Relaxed structures from a DFT study of the reaction Si-O + H2O → Si-OH + H-O of one molecule with one Si-O bond in amorphous SiO2 of ordinary density, built by bond switching

They can include metastable forms, forms that only their symmetry keeps from distorting, and reference structures, such as a clean host or a free molecule. Many lattices were held, and may come from another functional. Learned potentials proposed many of the starting structures, and made any amorphous part.

A cell of the film after the reaction (2 H, 73 O and 36 Si atoms), relaxed in r2SCAN+rVV10:
111
Lattice="11.4902 0.0023 0.0494 0.0017 11.7105 0.0344 0.0495 0.0341 11.5699" pbc="T T T"
O 4.957 4.131 0.154
O 2.557 5.811 0.185
O 0.729 7.643 0.213
Si 1.257 2.026 0.32
Si 4.344 2.629 0.309
Si 6.233 7.799 0.38
H 8.486 8.019 0.444
O 2.757 2.605 0.576
O 1.232 0.472 0.787
O 5.284 6.643 1.029
Si 8.134 4.106 1.09
O 0.222 2.958 1.153
Si 1.517 6.579 1.182
Si 6.804 1.402 1.352
O 7.961 2.527 1.377
Si 5.368 5.1 1.411
O 5.262 1.952 1.498
O 9.602 4.583 1.535
O 6.434 8.834 1.644
O 6.908 4.825 1.871
O 0.552 5.478 1.869
Si 11.077 4.188 2.06
O 9.004 9.16 2.123
O 2.287 7.447 2.327
Si 1.068 11.48 2.261
O 11 11.003 2.439
O 4.299 4.713 2.546
O 1.987 10.149 2.453
O 7.118 0.449 2.612
Si 7.531 8.807 2.796
O 11.498 8.457 2.86
Si 10.352 9.585 2.92
Si 1.592 8.698 3.099
O 1.491 0.916 3.283
O 10.893 3.767 3.622
O 7.62 7.401 3.598
O 7.114 9.885 3.899
O 3.293 2.754 4.04
Si 4.109 4.153 4.038
Si 7.123 11.47 4.111
O 8.336 3.685 4.422
Si 2.331 1.548 4.506
O 9.939 9.715 4.462
O 5.599 3.953 4.642
O 1.853 8.757 4.69
O 3.213 5.269 4.777
O 5.755 0.085 4.873
O 8.462 0.096 4.945
Si 9.894 3.593 4.894
O 9.731 6.863 5.02
Si 8.107 7.046 5.098
O 3.187 0.37 5.183
Si 7.051 4.156 5.316
O 4.124 9.641 5.534
Si 9.725 10.902 5.519
O 1.262 2.071 5.602
O 7.315 5.728 5.623
O 0.825 6.2 5.644
O 10.109 2.204 5.655
Si 4.459 11.235 5.69
O 11.139 11.659 5.734
Si 2.373 5.857 6.016
Si 2.799 8.81 6.012
O 10.267 4.632 6.082
Si 10.746 6.17 6.086
O 7.76 8.216 6.153
Si 11.385 1.45 6.259
O 3.078 7.265 6.446
O 7.057 3.229 6.648
O 9.451 10.163 6.92
O 2.428 4.714 7.159
Si 8.199 9.236 7.324
O 2.102 9.554 7.29
O 4.686 11.433 7.284
O 10.51 6.869 7.526
O 4.612 3.239 7.604
O 7.042 10.318 7.581
O 11.442 1.498 7.879
Si 6.178 3.042 7.986
Si 3.144 3.647 8.146
Si 5.588 10.473 8.22
O 2.391 2.239 8.271
O 5.014 8.957 8.366
O 8.593 8.383 8.629
O 6.571 1.666 8.763
Si 9.497 7.051 8.784
Si 1.187 1.359 8.881
O 8.575 5.744 8.87
Si 1.799 9.912 8.854
O 6.479 4.225 9.002
O 1.577 11.5 9.019
O 0.534 9.055 9.418
O 1.362 6.493 9.529
O 3.122 4.418 9.585
O 3.905 6.92 9.655
O 5.608 11.152 9.68
Si 7.409 5.208 9.835
Si 4.309 8.502 9.752
H 5.444 6.22 9.886
O 2.994 9.434 9.857
Si 5.98 0.936 10.099
Si 2.741 5.885 10.136
O 10.366 7.178 10.133
O 6.347 6.385 10.221
Si 0.405 7.638 10.204
O 0.857 2.006 10.331
O 4.67 1.805 10.527
O 5.318 8.701 10.973
O 8.05 4.436 11.081
O 6.93 0.795 11.415
O 7.859 7.499 11.598
